Relaxed point defects in Zr2TaC2 (C2/c)

Each is one defect in a periodic cell, named by the atoms that it adds and removes. Nearby atoms may have rearranged, and its site needn't be the most stable one. Unless it was free, the lattice is the bulk crystal's, which may come from another functional.

Hf in place of one Zr atom (C24HfTa12Zr23), relaxed in r2SCAN:
60
Lattice="-6.6764 -4.9757 -5.3194 -13.3529 0 -10.6388 3.4137 0 -10.6266" pbc="T T T"
C -13.343 -4.163 -23.919
Ta -15.101 -4.377 -22.599
Zr -12.303 -2.524 -22.591
C -16.851 -4.165 -21.271
C -11.264 -4.166 -21.267
Zr -13.157 -4.215 -19.937
Zr -10.361 -2.45 -19.936
C -15.053 -4.165 -18.605
C -9.46 -4.166 -18.604
C -9.331 -0.799 -18.617
Ta -16.81 -4.378 -17.279
Ta -11.214 -4.38 -17.279
Ta -5.623 -4.377 -17.273
Zr -14.008 -2.525 -17.282
Zr -8.419 -2.523 -17.28
Zr -11.214 -0.76 -17.278
Zr -5.63 -0.754 -17.277
C -12.97 -4.166 -15.955
C -7.38 -4.164 -15.951
C -18.577 -4.167 -15.947
C -7.52 -0.806 -15.944
Zr -14.865 -4.211 -14.624
Zr -9.273 -4.211 -14.62
Hf -3.685 -4.236 -14.616
Zr -12.069 -2.444 -14.622
Zr -6.468 -2.446 -14.624
Ta -9.275 -0.591 -14.62
Ta -3.685 -0.596 -14.616
C -11.167 -4.167 -13.29
C -5.56 -4.167 -13.298
C -11.03 -0.804 -13.295
C -5.44 -0.806 -13.292
Ta -12.923 -4.38 -11.966
Ta -7.327 -4.377 -11.965
Zr -10.13 -2.526 -11.962
Zr -4.528 -2.529 -11.969
Zr -12.923 -0.759 -11.966
Zr -7.334 -0.758 -11.961
Zr -1.741 -0.754 -11.956
C -9.085 -4.165 -10.64
C -9.229 -0.805 -10.631
C -3.637 -0.806 -10.628
C 1.96 -0.799 -10.615
Zr -10.98 -4.215 -9.308
Zr -5.393 -4.21 -9.303
Zr -8.191 -2.443 -9.302
Zr -2.595 -2.444 -9.303
Ta -10.983 -0.592 -9.305
Ta -5.392 -0.592 -9.303
Ta 0.199 -0.592 -9.3
C -7.285 -4.165 -7.973
C -7.147 -0.806 -7.978
C -1.556 -0.803 -7.975
Zr -6.256 -2.528 -6.637
Zr -3.45 -0.759 -6.645
C -5.344 -0.807 -5.314
C 0.246 -0.804 -5.311
Zr -4.316 -2.447 -3.982
Ta -1.509 -0.591 -3.987
C -3.263 -0.806 -2.661

Hf in place of one Ta atom (C24HfTa11Zr24), relaxed in r2SCAN:
60
Lattice="-6.6764 -4.9757 -5.3194 -13.3529 0 -10.6388 3.4137 0 -10.6266" pbc="T T T"
C -13.349 -4.166 -23.92
Ta -15.105 -4.376 -22.597
Zr -12.312 -2.52 -22.605
C -16.857 -4.166 -21.272
C -11.28 -4.157 -21.299
Zr -13.159 -4.213 -19.935
Zr -10.366 -2.467 -19.937
C -15.058 -4.163 -18.605
C -9.452 -4.157 -18.575
C -9.326 -0.811 -18.607
Ta -16.813 -4.379 -17.285
Ta -11.226 -4.381 -17.282
Ta -5.627 -4.376 -17.277
Zr -14.02 -2.527 -17.277
Zr -8.42 -2.52 -17.269
Zr -11.22 -0.763 -17.278
Zr -5.629 -0.749 -17.276
C -18.566 -4.174 -15.958
C -12.977 -4.163 -15.951
C -7.383 -4.166 -15.954
C -7.526 -0.802 -15.949
Zr -14.867 -4.213 -14.624
Zr -9.278 -4.213 -14.624
Zr -3.689 -4.226 -14.618
Zr -12.073 -2.445 -14.624
Zr -6.524 -2.45 -14.594
Hf -3.689 -0.693 -14.618
Ta -9.279 -0.59 -14.62
C -11.168 -4.163 -13.297
C -5.579 -4.174 -13.29
C -11.033 -0.81 -13.298
C -5.482 -0.804 -13.26
Ta -12.919 -4.381 -11.966
Ta -7.333 -4.379 -11.963
Zr -10.125 -2.527 -11.97
Zr -12.926 -0.763 -11.969
Zr -1.75 -0.749 -11.959
Zr -4.577 -2.532 -11.937
Zr -7.356 -0.755 -11.95
C -9.088 -4.163 -10.643
C -9.237 -0.808 -10.626
C -3.642 -0.806 -10.629
C 1.947 -0.811 -10.629
Zr -10.987 -4.213 -9.312
Zr -5.396 -4.216 -9.304
Zr -8.185 -2.445 -9.309
Zr -2.608 -2.445 -9.3
Ta -10.988 -0.594 -9.309
Ta -5.396 -0.593 -9.304
Ta 0.195 -0.594 -9.3
C -7.289 -4.166 -7.975
C -7.151 -0.806 -7.98
C -1.555 -0.808 -7.983
Zr -6.216 -2.532 -6.672
Zr -3.436 -0.755 -6.659
C -5.31 -0.804 -5.348
C 0.24 -0.81 -5.31
Zr -4.269 -2.45 -4.015
Ta -1.513 -0.59 -3.989
C -3.267 -0.802 -2.66

Hf in place of one C atom (C23HfTa12Zr24), relaxed in r2SCAN:
60
Lattice="-6.6764 -4.9757 -5.3194 -13.3529 0 -10.6388 3.4137 0 -10.6266" pbc="T T T"
C -13.269 -4.249 -23.86
Ta -15.06 -4.369 -22.584
Zr -12.25 -2.504 -22.581
C -16.842 -4.154 -21.3
C -11.289 -4.049 -21.284
Zr -13.227 -4.111 -19.935
Zr -10.359 -2.364 -19.928
C -15.077 -4.146 -18.61
C -9.295 -0.765 -18.604
C -9.462 -4.04 -18.531
Ta -16.797 -4.391 -17.297
Ta -5.614 -4.363 -17.293
Zr -14.069 -2.514 -17.255
Zr -8.394 -2.497 -17.262
Zr -11.215 -0.738 -17.3
Ta -11.25 -4.293 -17.201
Zr -5.534 -0.785 -17.204
C -7.373 -4.158 -15.97
C -18.532 -4.118 -15.944
C -12.998 -4.147 -15.945
C -7.509 -0.777 -15.937
Zr -14.81 -4.273 -14.596
Zr -9.274 -4.196 -14.64
Zr -3.678 -4.211 -14.619
Zr -12.088 -2.444 -14.605
Zr -6.513 -2.4 -14.581
Ta -9.27 -0.589 -14.627
Ta -3.949 -0.323 -14.43
C -11.17 -4.157 -13.295
C -5.577 -4.138 -13.295
C -11.02 -0.823 -13.321
C -5.554 -0.736 -13.2
Ta -12.935 -4.356 -11.971
Ta -7.338 -4.366 -11.982
Zr -10.155 -2.539 -11.959
Zr -4.577 -2.485 -11.963
Zr -12.897 -0.754 -11.97
Zr -7.372 -0.737 -11.954
Zr -1.762 -0.743 -12.033
C -9.093 -4.165 -10.65
C -9.24 -0.823 -10.626
C -3.633 -0.779 -10.642
C 1.972 -0.753 -10.642
Zr -5.379 -4.263 -9.384
Zr -8.212 -2.457 -9.351
Zr -10.996 -4.196 -9.303
Zr -2.647 -2.43 -9.304
Ta -10.976 -0.602 -9.308
Ta -5.377 -0.579 -9.306
Ta 0.199 -0.56 -9.312
C -7.285 -4.205 -8.04
C -7.139 -0.84 -8.017
C -1.564 -0.789 -8
Zr -6.069 -2.653 -7.131
Zr -3.425 -0.737 -6.677
C 0.239 -0.823 -5.35
Hf -5.785 -1.707 -4.916
Zr -3.752 -2.582 -3.966
Ta -1.494 -0.599 -4.028
C -3.209 -0.789 -2.631

Pd in place of one Zr atom (C24PdTa12Zr23), relaxed in r2SCAN:
60
Lattice="-6.6764 -4.9757 -5.3194 -13.3529 0 -10.6388 3.4137 0 -10.6266" pbc="T T T"
C -13.379 -4.157 -23.936
Ta -15.094 -4.382 -22.587
Zr -12.317 -2.547 -22.626
C -16.857 -4.174 -21.29
C -11.263 -4.148 -21.26
Zr -13.173 -4.226 -19.942
Zr -10.366 -2.405 -19.937
C -15.056 -4.176 -18.602
C -9.469 -4.148 -18.614
C -9.273 -0.848 -18.564
Ta -16.811 -4.37 -17.287
Ta -11.219 -4.384 -17.274
Ta -5.637 -4.382 -17.288
Zr -13.995 -2.528 -17.289
Zr -5.634 -0.755 -17.279
Zr -11.208 -0.74 -17.304
Zr -8.414 -2.547 -17.248
C -12.974 -4.176 -15.956
C -7.353 -4.157 -15.938
C -18.583 -4.132 -15.95
C -7.52 -0.827 -15.932
Pd -3.689 -4.308 -14.618
Zr -14.872 -4.222 -14.628
Zr -9.273 -4.222 -14.62
Zr -12.073 -2.448 -14.624
Zr -6.421 -2.446 -14.641
Ta -9.287 -0.594 -14.615
Ta -3.689 -0.572 -14.618
C -11.172 -4.176 -13.291
C -5.563 -4.132 -13.298
C -11.049 -0.793 -13.287
C -5.43 -0.819 -13.299
Ta -12.926 -4.384 -11.973
Ta -7.334 -4.37 -11.96
Zr -10.151 -2.528 -11.959
Zr -4.479 -2.529 -12.01
Zr -7.344 -0.769 -11.953
Zr -1.745 -0.755 -11.956
Zr -12.938 -0.74 -11.944
C 1.894 -0.848 -10.672
C -9.089 -4.176 -10.646
C -9.25 -0.801 -10.631
C -3.64 -0.815 -10.632
Zr -10.972 -4.226 -9.305
Zr -5.396 -4.206 -9.304
Zr -8.214 -2.441 -9.294
Zr -2.579 -2.441 -9.315
Ta -11.029 -0.571 -9.308
Ta -5.396 -0.598 -9.304
Ta 0.236 -0.571 -9.3
C -7.288 -4.174 -7.958
C -7.153 -0.815 -7.977
C -1.543 -0.801 -7.977
Zr -3.448 -0.769 -6.656
Zr -6.313 -2.529 -6.599
C -5.362 -0.819 -5.309
C 0.256 -0.793 -5.322
Zr -4.372 -2.446 -3.968
Ta -1.506 -0.594 -3.994
C -3.273 -0.827 -2.677

Pd in place of one Ta atom (C24PdTa11Zr24), relaxed in r2SCAN:
60
Lattice="-6.6764 -4.9757 -5.3194 -13.3529 0 -10.6388 3.4137 0 -10.6266" pbc="T T T"
C -13.34 -4.161 -23.922
Ta -15.106 -4.359 -22.611
Zr -12.368 -2.492 -22.599
C -11.296 -4.093 -21.374
C -16.852 -4.168 -21.272
Zr -13.115 -4.233 -19.937
Zr -10.366 -2.494 -19.937
C -15.033 -4.178 -18.617
C -9.325 -0.808 -18.614
C -9.435 -4.093 -18.5
Ta -16.798 -4.382 -17.294
Ta -11.21 -4.399 -17.323
Ta -5.626 -4.359 -17.263
Zr -13.998 -2.538 -17.288
Zr -8.364 -2.492 -17.275
Zr -11.222 -0.755 -17.285
Zr -5.62 -0.731 -17.272
C -18.571 -4.16 -15.964
C -12.969 -4.174 -15.962
C -7.392 -4.161 -15.952
C -7.502 -0.799 -15.941
Zr -14.866 -4.209 -14.635
Zr -9.279 -4.209 -14.613
Zr -3.689 -4.208 -14.618
Zr -12.073 -2.451 -14.624
Zr -6.464 -2.462 -14.627
Pd -3.689 -0.723 -14.618
Ta -9.268 -0.591 -14.632
C -11.177 -4.174 -13.286
C -5.575 -4.16 -13.284
C -11.033 -0.808 -13.301
C -5.456 -0.842 -13.286
Ta -7.348 -4.382 -11.954
Zr -10.148 -2.538 -11.959
Zr -4.529 -2.536 -11.968
Zr -12.923 -0.755 -11.963
Zr -7.344 -0.782 -11.961
Zr -1.759 -0.731 -11.963
Ta -12.935 -4.399 -11.925
C -9.113 -4.178 -10.631
C -9.226 -0.804 -10.637
C -3.643 -0.802 -10.647
C 1.946 -0.808 -10.622
Zr -11.03 -4.233 -9.31
Zr -5.396 -4.212 -9.304
Zr -8.214 -2.443 -9.294
Zr -2.579 -2.443 -9.315
Ta -10.983 -0.591 -9.311
Ta -5.396 -0.589 -9.304
Ta 0.19 -0.591 -9.298
C -7.293 -4.168 -7.975
C -7.15 -0.802 -7.962
C -1.566 -0.804 -7.971
Zr -6.263 -2.536 -6.641
Zr -3.449 -0.782 -6.648
C -5.336 -0.842 -5.323
C 0.241 -0.808 -5.307
Zr -4.329 -2.462 -3.982
Ta -1.525 -0.591 -3.977
C -3.29 -0.799 -2.668

Pd in place of one C atom (C23PdTa12Zr24), relaxed in r2SCAN:
60
Lattice="-6.6764 -4.9757 -5.3194 -13.3529 0 -10.6388 3.4137 0 -10.6266" pbc="T T T"
C -13.315 -4.234 -23.891
Ta -15.088 -4.381 -22.589
Zr -12.319 -2.523 -22.551
C -16.852 -4.164 -21.281
C -11.284 -4.159 -21.25
Zr -13.217 -4.177 -19.944
Zr -10.384 -2.435 -19.926
C -15.071 -4.164 -18.601
C -9.491 -4.14 -18.584
C -9.326 -0.79 -18.608
Ta -16.815 -4.389 -17.282
Ta -5.617 -4.38 -17.288
Zr -14.007 -2.523 -17.282
Zr -11.216 -0.751 -17.293
Zr -5.6 -0.795 -17.25
Ta -11.233 -4.337 -17.225
Zr -8.459 -2.517 -17.237
C -18.542 -4.185 -15.956
C -12.996 -4.16 -15.957
C -7.367 -4.156 -15.949
C -7.526 -0.811 -15.939
Zr -9.274 -4.209 -14.654
Zr -12.048 -2.44 -14.659
Zr -14.846 -4.237 -14.615
Zr -3.659 -4.169 -14.623
Zr -6.525 -2.432 -14.585
Ta -9.283 -0.599 -14.625
Ta -3.894 -0.542 -14.474
C -11.162 -4.172 -13.295
C -5.567 -4.153 -13.299
C -11.024 -0.817 -13.304
C -5.527 -0.754 -13.232
Ta -13.035 -4.179 -12.152
Ta -7.307 -4.369 -11.964
Zr -10.109 -2.542 -11.986
Zr -12.912 -0.808 -11.964
Zr -1.754 -0.756 -11.994
Zr -4.573 -2.516 -11.935
Zr -7.359 -0.747 -11.946
C -9.082 -4.182 -10.649
C -9.235 -0.818 -10.635
C -3.634 -0.807 -10.634
C 1.968 -0.778 -10.617
Zr -5.386 -4.236 -9.329
Zr -8.14 -2.441 -9.348
Zr -2.593 -2.447 -9.33
Ta -10.986 -0.653 -9.305
Ta -5.394 -0.595 -9.306
Ta 0.214 -0.579 -9.313
Zr -10.857 -4.002 -9.166
C -7.275 -4.202 -8.009
C -7.139 -0.826 -7.986
C -1.532 -0.789 -8.006
Zr -6.261 -2.664 -6.802
Zr -3.338 -0.763 -6.742
C 0.249 -0.821 -5.33
Pd -5.354 -0.887 -5.215
Ta -1.506 -0.607 -4.005
Zr -4.115 -2.6 -3.879
C -3.238 -0.823 -2.656

Ag in place of one Zr atom (AgC24Ta12Zr23), relaxed in r2SCAN:
60
Lattice="-6.6764 -4.9757 -5.3194 -13.3529 0 -10.6388 3.4137 0 -10.6266" pbc="T T T"
C -13.374 -4.166 -23.938
Ta -15.09 -4.403 -22.592
Zr -12.307 -2.556 -22.633
C -16.853 -4.177 -21.293
C -11.26 -4.156 -21.263
Zr -13.159 -4.224 -19.945
Zr -10.362 -2.388 -19.936
C -15.036 -4.177 -18.618
C -9.464 -4.156 -18.608
C -9.259 -0.851 -18.552
Ta -16.779 -4.379 -17.302
Ta -11.213 -4.385 -17.275
Ta -5.633 -4.403 -17.279
Zr -13.999 -2.533 -17.285
Zr -5.627 -0.765 -17.282
Zr -11.216 -0.733 -17.318
Zr -8.417 -2.556 -17.238
C -12.967 -4.174 -15.955
C -18.504 -4.138 -16.004
C -7.35 -4.166 -15.933
C -7.51 -0.829 -15.934
Zr -14.864 -4.227 -14.628
Zr -9.273 -4.227 -14.617
Ag -3.685 -3.95 -14.616
Zr -12.069 -2.451 -14.622
Zr -6.455 -2.443 -14.616
Ta -9.279 -0.6 -14.622
Ta -3.685 -0.578 -14.616
C -11.17 -4.174 -13.289
C -11.036 -0.803 -13.291
C -5.429 -0.815 -13.296
C -5.633 -4.138 -13.241
Ta -12.925 -4.385 -11.969
Zr -10.138 -2.533 -11.959
Zr -4.515 -2.527 -11.978
Zr -7.334 -0.767 -11.953
Zr -1.744 -0.765 -11.95
Ta -7.358 -4.379 -11.942
Zr -12.922 -0.733 -11.927
C 1.889 -0.851 -10.68
C -9.101 -4.177 -10.626
C -9.234 -0.808 -10.633
C -3.638 -0.82 -10.627
Zr -10.978 -4.224 -9.3
Zr -5.392 -4.22 -9.303
Zr -8.198 -2.448 -9.3
Zr -2.586 -2.448 -9.306
Ta -11.022 -0.571 -9.326
Ta -5.392 -0.597 -9.303
Ta 0.238 -0.571 -9.28
C -7.284 -4.177 -7.952
C -7.146 -0.82 -7.979
C -1.551 -0.808 -7.973
Zr -3.45 -0.767 -6.653
Zr -6.27 -2.527 -6.628
C -5.355 -0.814 -5.309
C 0.252 -0.803 -5.314
Zr -4.329 -2.443 -3.989
Ta -1.506 -0.6 -3.983
C -3.275 -0.829 -2.672

Ag in place of one Ta atom (AgC24Ta11Zr24), relaxed in r2SCAN:
60
Lattice="-6.6764 -4.9757 -5.3194 -13.3529 0 -10.6388 3.4137 0 -10.6266" pbc="T T T"
C -13.343 -4.154 -23.923
Ta -15.108 -4.347 -22.609
Zr -12.373 -2.478 -22.607
C -11.301 -4.071 -21.393
C -16.854 -4.165 -21.272
Zr -13.118 -4.229 -19.929
Zr -10.366 -2.5 -19.937
C -15.036 -4.177 -18.614
C -9.326 -0.801 -18.612
C -9.43 -4.071 -18.482
Ta -16.804 -4.382 -17.296
Ta -11.217 -4.399 -17.326
Ta -5.624 -4.347 -17.265
Zr -13.999 -2.538 -17.288
Zr -8.358 -2.478 -17.267
Zr -11.219 -0.757 -17.281
Zr -5.621 -0.713 -17.277
C -18.573 -4.165 -15.962
C -12.972 -4.172 -15.958
C -7.389 -4.154 -15.951
C -7.5 -0.79 -15.941
Zr -14.865 -4.207 -14.632
Zr -9.28 -4.207 -14.616
Zr -3.689 -4.227 -14.618
Zr -12.073 -2.45 -14.624
Zr -6.491 -2.459 -14.607
Ag -3.689 -0.906 -14.618
Ta -9.269 -0.589 -14.633
C -11.174 -4.172 -13.29
C -5.572 -4.165 -13.286
C -11.034 -0.811 -13.302
C -5.497 -0.845 -13.259
Ta -7.342 -4.382 -11.951
Zr -10.147 -2.538 -11.959
Zr -12.927 -0.757 -11.967
Zr -1.758 -0.713 -11.959
Ta -12.928 -4.399 -11.921
Zr -4.559 -2.537 -11.945
Zr -7.367 -0.779 -11.943
C -9.109 -4.177 -10.633
C -9.234 -0.801 -10.63
C -3.642 -0.8 -10.648
C 1.947 -0.801 -10.623
Zr -11.028 -4.229 -9.318
Zr -5.396 -4.215 -9.304
Zr -8.209 -2.442 -9.294
Zr -2.584 -2.442 -9.314
Ta -10.983 -0.587 -9.31
Ta -5.396 -0.586 -9.304
Ta 0.19 -0.587 -9.299
C -7.291 -4.165 -7.976
C -7.15 -0.8 -7.961
C -1.559 -0.801 -7.979
Zr -6.234 -2.537 -6.664
Zr -3.425 -0.779 -6.666
C -5.296 -0.845 -5.35
C 0.241 -0.811 -5.306
Zr -4.302 -2.459 -4.001
Ta -1.524 -0.589 -3.976
C -3.293 -0.79 -2.668

Ag in place of one C atom (AgC23Ta12Zr24), relaxed in r2SCAN:
60
Lattice="-6.6764 -4.9757 -5.3194 -13.3529 0 -10.6388 3.4137 0 -10.6266" pbc="T T T"
C -13.309 -4.247 -23.879
Ta -15.085 -4.386 -22.582
Zr -12.324 -2.527 -22.549
C -16.853 -4.166 -21.281
C -11.281 -4.158 -21.248
Zr -13.222 -4.173 -19.942
Zr -10.381 -2.436 -19.931
C -15.074 -4.163 -18.601
C -9.49 -4.139 -18.59
C -9.328 -0.787 -18.607
Ta -16.818 -4.384 -17.278
Ta -5.623 -4.383 -17.297
Zr -14.01 -2.524 -17.28
Zr -11.215 -0.753 -17.293
Ta -11.237 -4.331 -17.218
Zr -8.468 -2.517 -17.228
Zr -5.593 -0.805 -17.243
C -18.545 -4.176 -15.957
C -12.996 -4.164 -15.956
C -7.367 -4.156 -15.952
C -7.526 -0.812 -15.936
Zr -9.274 -4.205 -14.663
Zr -12.048 -2.443 -14.657
Zr -14.842 -4.241 -14.61
Zr -3.656 -4.165 -14.624
Zr -6.53 -2.432 -14.583
Ta -9.285 -0.601 -14.62
Ta -3.92 -0.535 -14.457
C -11.159 -4.174 -13.291
C -5.563 -4.153 -13.3
C -11.023 -0.815 -13.304
C -5.537 -0.754 -13.225
Ta -13.051 -4.151 -12.167
Ta -7.302 -4.366 -11.968
Zr -10.116 -2.54 -11.98
Zr -12.914 -0.808 -11.964
Zr -1.761 -0.76 -12.006
Zr -4.576 -2.516 -11.932
Zr -7.364 -0.747 -11.944
C -9.086 -4.183 -10.652
C -9.236 -0.817 -10.634
C -3.635 -0.808 -10.635
C 1.97 -0.774 -10.62
Zr -8.133 -2.443 -9.354
Zr -5.388 -4.241 -9.332
Zr -2.59 -2.448 -9.336
Ta -10.986 -0.657 -9.302
Ta -5.392 -0.6 -9.299
Ta 0.218 -0.575 -9.319
Zr -10.842 -3.958 -9.139
C -7.278 -4.214 -8.017
C -7.136 -0.828 -7.98
C -1.518 -0.79 -8.018
Zr -6.265 -2.683 -6.825
Zr -3.306 -0.748 -6.774
C 0.249 -0.823 -5.331
Ag -5.345 -0.887 -5.21
Ta -1.515 -0.613 -4.014
Zr -4.096 -2.625 -3.861
C -3.241 -0.825 -2.658

Fe in place of one Zr atom (C24FeTa12Zr23, net moment 2.9 μB), relaxed in r2SCAN:
60
Lattice="-6.6764 -4.9757 -5.3194 -13.3529 0 -10.6388 3.4137 0 -10.6266" pbc="T T T"
C -13.373 -4.156 -23.931
Ta -15.1 -4.381 -22.591
Zr -12.315 -2.528 -22.6
C -16.856 -4.172 -21.283
C -11.267 -4.148 -21.265
Zr -13.17 -4.222 -19.938
Zr -10.366 -2.432 -19.937
C -15.061 -4.17 -18.598
C -9.465 -4.148 -18.609
C -9.327 -0.797 -18.609
Ta -16.825 -4.37 -17.277
Ta -11.218 -4.385 -17.275
Ta -5.631 -4.381 -17.283
Zr -13.996 -2.525 -17.289
Zr -8.417 -2.528 -17.274
Zr -11.21 -0.743 -17.304
Zr -5.638 -0.744 -17.278
C -12.975 -4.176 -15.956
C -18.628 -4.151 -15.92
C -7.359 -4.156 -15.943
C -7.522 -0.821 -15.935
Zr -6.405 -2.451 -14.653
Fe -3.689 -4.462 -14.618
Zr -14.877 -4.214 -14.627
Zr -9.268 -4.214 -14.621
Zr -12.073 -2.443 -14.624
Ta -9.284 -0.59 -14.615
Ta -3.689 -0.566 -14.618
C -11.171 -4.176 -13.292
C -5.518 -4.151 -13.327
C -11.049 -0.792 -13.29
C -5.432 -0.817 -13.298
Ta -12.927 -4.385 -11.973
Ta -7.321 -4.37 -11.971
Zr -10.15 -2.525 -11.959
Zr -4.461 -2.541 -12.035
Zr -7.344 -0.768 -11.958
Zr -1.741 -0.744 -11.957
Zr -12.936 -0.743 -11.943
C -9.085 -4.17 -10.649
C -9.249 -0.797 -10.628
C -3.64 -0.814 -10.633
C 1.948 -0.797 -10.626
Zr -10.976 -4.222 -9.309
Zr -5.396 -4.2 -9.304
Zr -8.217 -2.441 -9.29
Zr -2.575 -2.441 -9.318
Ta -11.028 -0.573 -9.307
Ta -5.396 -0.597 -9.304
Ta 0.235 -0.573 -9.302
C -7.289 -4.172 -7.965
C -7.153 -0.814 -7.975
C -1.543 -0.797 -7.98
Zr -3.448 -0.768 -6.651
Zr -6.332 -2.541 -6.573
C -5.36 -0.817 -5.311
C 0.256 -0.792 -5.318
Zr -4.387 -2.451 -3.956
Ta -1.508 -0.59 -3.994
C -3.271 -0.821 -2.673

Fe in place of one Ta atom (C24FeTa11Zr24, net moment 2.3 μB), relaxed in r2SCAN:
60
Lattice="-6.6764 -4.9757 -5.3194 -13.3529 0 -10.6388 3.4137 0 -10.6266" pbc="T T T"
C -13.34 -4.165 -23.924
Ta -15.104 -4.368 -22.61
Zr -12.334 -2.513 -22.591
C -16.853 -4.17 -21.273
C -11.275 -4.15 -21.301
Zr -13.124 -4.231 -19.939
Zr -10.366 -2.471 -19.937
C -15.038 -4.177 -18.616
C -9.457 -4.15 -18.573
C -9.325 -0.812 -18.613
Ta -16.8 -4.383 -17.29
Ta -11.206 -4.397 -17.322
Ta -5.628 -4.368 -17.264
Zr -14.001 -2.538 -17.288
Zr -8.398 -2.513 -17.283
Zr -11.221 -0.759 -17.281
Zr -5.624 -0.743 -17.27
C -18.568 -4.163 -15.961
C -12.966 -4.176 -15.964
C -7.392 -4.165 -15.95
C -7.51 -0.808 -15.945
Zr -14.864 -4.216 -14.632
Zr -9.281 -4.216 -14.615
Zr -3.689 -4.231 -14.618
Zr -12.073 -2.452 -14.624
Zr -6.451 -2.452 -14.636
Ta -9.269 -0.594 -14.63
Fe -3.689 -0.485 -14.618
C -11.18 -4.176 -13.284
C -5.578 -4.163 -13.287
C -11.032 -0.809 -13.3
C -5.394 -0.83 -13.333
Ta -7.346 -4.383 -11.957
Zr -10.145 -2.538 -11.96
Zr -4.523 -2.532 -11.975
Zr -12.924 -0.759 -11.966
Zr -7.329 -0.777 -11.973
Zr -1.755 -0.743 -11.966
Ta -12.94 -4.397 -11.925
C -9.107 -4.177 -10.632
C -9.221 -0.805 -10.64
C -3.641 -0.806 -10.641
C 1.946 -0.812 -10.622
Zr -11.022 -4.231 -9.309
Zr -5.396 -4.215 -9.304
Zr -8.207 -2.447 -9.298
Zr -2.585 -2.447 -9.311
Ta -10.978 -0.593 -9.312
Ta -5.396 -0.593 -9.304
Ta 0.186 -0.593 -9.297
C -7.293 -4.17 -7.974
C -7.151 -0.806 -7.968
C -1.572 -0.805 -7.968
Zr -6.269 -2.532 -6.634
Zr -3.464 -0.777 -6.636
C -5.399 -0.83 -5.276
C 0.239 -0.809 -5.309
Zr -4.342 -2.452 -3.973
Ta -1.524 -0.594 -3.979
C -3.282 -0.808 -2.663

Fe in place of one C atom (C23FeTa12Zr24), relaxed in r2SCAN:
60
Lattice="-6.6764 -4.9757 -5.3194 -13.3529 0 -10.6388 3.4137 0 -10.6266" pbc="T T T"
C -13.317 -4.209 -23.897
Ta -15.092 -4.374 -22.594
Zr -12.303 -2.517 -22.557
C -16.852 -4.159 -21.276
C -11.293 -4.132 -21.257
Zr -13.189 -4.195 -19.939
Zr -10.396 -2.415 -19.911
C -15.061 -4.16 -18.604
C -9.485 -4.124 -18.566
C -9.322 -0.786 -18.608
Ta -16.806 -4.376 -17.282
Ta -11.227 -4.356 -17.253
Ta -5.62 -4.376 -17.279
Zr -13.995 -2.526 -17.289
Zr -8.435 -2.518 -17.266
Zr -5.603 -0.773 -17.257
Zr -11.219 -0.74 -17.292
C -18.546 -4.213 -15.963
C -7.378 -4.159 -15.955
C -12.986 -4.158 -15.948
C -7.525 -0.807 -15.947
Zr -14.856 -4.233 -14.624
Zr -9.273 -4.217 -14.634
Zr -3.664 -4.147 -14.629
Zr -12.046 -2.44 -14.647
Zr -6.527 -2.434 -14.59
Ta -9.275 -0.588 -14.624
Ta -3.792 -0.547 -14.547
C -11.169 -4.156 -13.309
C -5.572 -4.148 -13.297
C -11.026 -0.811 -13.304
C -5.483 -0.773 -13.261
Ta -7.327 -4.377 -11.965
Ta -12.947 -4.321 -12.011
Zr -10.1 -2.535 -11.995
Zr -12.91 -0.776 -11.963
Zr -7.346 -0.749 -11.958
Zr -1.75 -0.748 -11.978
Zr -4.574 -2.516 -11.933
C -9.07 -4.165 -10.641
C -9.228 -0.815 -10.634
C -3.633 -0.802 -10.633
C 1.961 -0.779 -10.618
Zr -10.968 -4.166 -9.289
Zr -5.386 -4.227 -9.319
Zr -8.175 -2.445 -9.333
Zr -2.59 -2.443 -9.321
Ta -10.987 -0.62 -9.308
Ta -5.395 -0.588 -9.307
Ta 0.21 -0.576 -9.301
C -7.281 -4.192 -8
C -7.161 -0.813 -8.017
C -1.549 -0.794 -7.988
Zr -6.256 -2.592 -6.763
Zr -3.414 -0.777 -6.679
C 0.249 -0.813 -5.317
Fe -5.363 -0.978 -5.243
Ta -1.504 -0.603 -3.996
Zr -4.164 -2.536 -3.903
C -3.225 -0.816 -2.633

V in place of one Zr atom (C24Ta12VZr23), relaxed in r2SCAN:
60
Lattice="-6.6764 -4.9757 -5.3194 -13.3529 0 -10.6388 3.4137 0 -10.6266" pbc="T T T"
C -13.366 -4.156 -23.93
Ta -15.105 -4.37 -22.593
Zr -12.312 -2.512 -22.577
C -16.859 -4.171 -21.277
C -11.269 -4.158 -21.266
Zr -13.166 -4.219 -19.935
Zr -10.366 -2.461 -19.937
C -15.069 -4.166 -18.591
C -9.463 -4.158 -18.608
C -9.364 -0.778 -18.647
Ta -16.845 -4.373 -17.261
Ta -11.219 -4.385 -17.278
Ta -5.627 -4.37 -17.281
Zr -13.997 -2.526 -17.288
Zr -8.42 -2.512 -17.297
Zr -11.206 -0.753 -17.294
Zr -5.642 -0.734 -17.278
C -12.976 -4.174 -15.955
C -18.667 -4.175 -15.893
C -7.366 -4.156 -15.944
C -7.527 -0.812 -15.939
Zr -6.4 -2.453 -14.662
V -3.689 -4.46 -14.618
Zr -14.88 -4.209 -14.626
Zr -9.266 -4.209 -14.621
Zr -12.073 -2.441 -14.624
Ta -9.281 -0.586 -14.611
Ta -3.689 -0.585 -14.618
C -5.478 -4.175 -13.355
C -11.17 -4.174 -13.292
C -11.05 -0.793 -13.293
C -5.438 -0.821 -13.293
Ta -12.927 -4.385 -11.969
Ta -7.301 -4.373 -11.986
Zr -10.148 -2.526 -11.96
Zr -4.461 -2.541 -12.033
Zr -12.939 -0.753 -11.953
Zr -7.347 -0.767 -11.964
Zr -1.737 -0.734 -11.958
C -9.076 -4.166 -10.656
C -9.249 -0.798 -10.625
C -3.639 -0.81 -10.634
C 1.985 -0.778 -10.588
Zr -10.979 -4.219 -9.313
Zr -5.396 -4.199 -9.304
Zr -8.214 -2.441 -9.29
Zr -2.579 -2.441 -9.319
Ta -11.016 -0.585 -9.298
Ta -5.396 -0.594 -9.304
Ta 0.223 -0.585 -9.311
C -7.286 -4.171 -7.97
C -7.154 -0.81 -7.975
C -1.544 -0.798 -7.984
Zr -6.332 -2.541 -6.575
Zr -3.446 -0.767 -6.645
C -5.355 -0.821 -5.316
C 0.257 -0.793 -5.316
Ta -1.511 -0.586 -3.998
Zr -4.392 -2.453 -3.947
C -3.266 -0.812 -2.669
